Relaxed structures: R-3m PtCoO2(0001) on P-3m1 Ge2Sb2Te5(0001)

9 cells of PtCoO2(0001) on 4 of Ge2Sb2Te5(0001), with [11-20] along [11-20]; the film is strained by +0.5% and +0.5% in the plane and +0.0% along its normal. The learned potential PET-MAD placed the film on the substrate, for up to three pairs of terminations. DFT then relaxed up to 6 Å on each side of the interface, with the rest of the substrate held and the rest of the film rigid, and the same atoms of each slab alone.

The interface (18 Co, 16 Ge, 36 O, 18 Pt, 16 Sb and 40 Te atoms), relaxed in r2SCAN+rVV10:
144
Lattice="8.4865 0 0 -4.2433 7.3495 0 0 0 57.6" pbc="T T F"
Te 2.125 1.227 6.906
Te 6.368 1.227 6.906
Te 0.003 4.902 6.906
Te 4.247 4.902 6.906
Sb 0.006 0.004 8.612
Sb 4.249 0.004 8.612
Sb -2.116 3.679 8.612
Sb 2.127 3.679 8.612
Te 0.002 2.452 10.627
Te 4.245 2.452 10.627
Te -2.12 6.127 10.627
Te 2.124 6.127 10.627
Ge 2.122 1.225 12.287
Ge 6.365 1.225 12.287
Ge 0 4.9 12.287
Ge 4.243 4.9 12.287
Te 0 0 14.006
Te 4.243 0 14.006
Te -2.122 3.675 14.006
Te 2.122 3.675 14.006
Ge 0 2.45 15.725
Ge 4.243 2.45 15.725
Ge -2.122 6.125 15.725
Ge 2.122 6.125 15.725
Te 2.122 1.225 17.384
Te 6.365 1.225 17.384
Te 0 4.9 17.384
Te 4.243 4.9 17.384
Sb 0 0 19.413
Sb 4.243 0 19.413
Sb -2.122 3.675 19.413
Sb 2.122 3.675 19.413
Te 0 2.45 21.116
Te 4.243 2.45 21.116
Te -2.122 6.125 21.116
Te 2.122 6.125 21.116
Te 2.122 1.225 24.226
Te 6.365 1.225 24.226
Te 0 4.9 24.226
Te 4.243 4.9 24.226
Sb 0 0 25.929
Sb 4.243 0 25.929
Sb -2.122 3.675 25.929
Sb 2.122 3.675 25.929
Te 0 2.45 27.958
Te 4.243 2.45 27.958
Te -2.122 6.125 27.958
Te 2.122 6.125 27.958
Ge 2.122 1.225 29.617
Ge 6.365 1.225 29.617
Ge 0 4.9 29.617
Ge 4.243 4.9 29.617
Te 0 0 31.336
Te 4.243 0 31.336
Te -2.122 3.675 31.336
Te 2.122 3.675 31.336
Ge 0 2.45 33.055
Ge 4.243 2.45 33.055
Ge -2.122 6.125 33.055
Ge 2.122 6.125 33.055
Te 2.117 1.199 34.75
Te 6.467 1.166 34.729
Te 0.065 4.861 34.731
Te 4.263 4.918 34.748
Sb 4.227 0.019 36.523
Sb 6.335 3.668 36.52
Sb 2.199 3.623 36.625
Sb -4.189 7.312 38.173
Te 4.323 2.398 38.321
Te 0.005 2.762 38.664
Te -1.711 5.879 38.74
Te 1.848 5.954 38.663
Pt -0.05 4.915 40.69
Pt 8.47 -0.001 40.779
Pt -1.385 2.441 40.821
Pt 4.225 2.45 40.834
Pt 1.356 2.46 40.831
Pt -2.846 4.937 40.84
Pt 2.781 4.928 40.831
Pt -1.465 7.328 40.841
Pt 1.426 7.31 40.822
O 2.808 0.026 42.934
O 5.631 0.024 42.925
O 8.462 0.002 42.921
O 1.418 2.442 42.925
O 7.028 2.443 42.926
O 4.222 2.451 42.904
O -0.015 4.897 42.906
O 2.828 4.883 42.925
O 5.615 4.888 42.934
Co -0.022 1.632 43.87
Co 2.81 1.635 43.885
Co 5.634 1.635 43.882
Co -1.434 4.084 43.87
Co 1.394 4.083 43.87
Co 4.222 4.081 43.884
Co -2.855 6.537 43.876
Co -0.021 6.532 43.87
Co 2.809 6.535 43.871
O 1.393 0.82 44.841
O 4.223 0.814 44.844
O 7.05 0.818 44.838
O -0.02 3.268 44.834
O 2.806 3.268 44.844
O 5.64 3.268 44.844
O -1.435 5.716 44.835
O 1.392 5.715 44.833
O 4.22 5.716 44.84
Pt 1.397 0.818 46.846
Pt 4.226 0.818 46.846
Pt 7.055 0.818 46.846
Pt -0.017 3.267 46.846
Pt 2.812 3.267 46.846
Pt 5.641 3.267 46.846
Pt -1.431 5.717 46.846
Pt 1.397 5.717 46.846
Pt 4.226 5.717 46.846
O 1.403 0.82 48.817
O 4.231 0.82 48.817
O 7.06 0.82 48.817
O -0.012 3.27 48.817
O 2.817 3.27 48.817
O 5.646 3.27 48.817
O -1.426 5.72 48.817
O 1.402 5.72 48.817
O 4.231 5.72 48.817
Co 2.816 0.003 49.809
Co 5.645 0.003 49.809
Co 8.473 0.003 49.809
Co 1.401 2.453 49.809
Co 4.23 2.453 49.809
Co 7.059 2.453 49.809
Co -0.013 4.903 49.809
Co 2.816 4.903 49.809
Co 5.645 4.903 49.809
O -0.013 1.636 50.674
O 2.816 1.636 50.674
O 5.645 1.636 50.674
O -1.427 4.086 50.674
O 1.402 4.086 50.674
O 4.23 4.086 50.674
O -2.842 6.536 50.674
O -0.013 6.536 50.674
O 2.816 6.536 50.674

The strained slab of R-3m PtCoO2(0001) alone (18 Co, 36 O and 18 Pt atoms), relaxed in r2SCAN+rVV10:
72
Lattice="8.4865 0 0 -4.2433 7.3495 0 0 0 23.04" pbc="T T F"
Pt 2.815 0.003 6.607
Pt 5.644 0.003 6.607
Pt 8.473 0.003 6.607
Pt 1.401 2.453 6.607
Pt 4.229 2.453 6.607
Pt 7.058 2.453 6.607
Pt -0.014 4.903 6.607
Pt 2.815 4.903 6.607
Pt 5.644 4.903 6.607
O 1.416 2.443 8.669
O 4.244 2.443 8.669
O 7.073 2.443 8.669
O 0.001 4.893 8.669
O 2.83 4.893 8.669
O 5.659 4.893 8.669
O -1.413 7.343 8.669
O 1.416 7.343 8.669
O 4.244 7.343 8.669
Co 0.002 1.626 9.627
Co 2.831 1.626 9.627
Co 5.66 1.626 9.627
Co -1.413 4.075 9.627
Co 1.416 4.075 9.627
Co 4.245 4.075 9.627
Co -2.827 6.525 9.627
Co 0.002 6.525 9.627
Co 2.831 6.525 9.627
O 1.415 0.809 10.594
O 4.244 0.809 10.594
O 7.073 0.809 10.594
O 0.001 3.259 10.594
O 2.83 3.259 10.594
O 5.659 3.259 10.594
O -1.414 5.709 10.594
O 1.415 5.709 10.594
O 4.244 5.709 10.594
Pt 1.416 0.81 12.603
Pt 4.245 0.81 12.603
Pt 7.074 0.81 12.603
Pt 0.002 3.26 12.603
Pt 2.831 3.26 12.603
Pt 5.66 3.26 12.603
Pt -1.412 5.709 12.603
Pt 1.416 5.709 12.603
Pt 4.245 5.709 12.603
O 1.421 0.812 14.574
O 4.25 0.812 14.574
O 7.079 0.812 14.574
O 0.007 3.262 14.574
O 2.836 3.262 14.574
O 5.665 3.262 14.574
O -1.407 5.712 14.574
O 1.421 5.712 14.574
O 4.25 5.712 14.574
Co -1.409 2.445 15.566
Co 1.42 2.445 15.566
Co 4.249 2.445 15.566
Co -2.823 4.895 15.566
Co 0.006 4.895 15.566
Co 2.835 4.895 15.566
Co -4.237 7.345 15.566
Co -1.409 7.345 15.566
Co 1.42 7.345 15.566
O 0.006 1.628 16.431
O 2.835 1.628 16.431
O 5.664 1.628 16.431
O -1.408 4.078 16.431
O 1.421 4.078 16.431
O 4.249 4.078 16.431
O -2.823 6.528 16.431
O 0.006 6.528 16.431
O 2.835 6.528 16.431
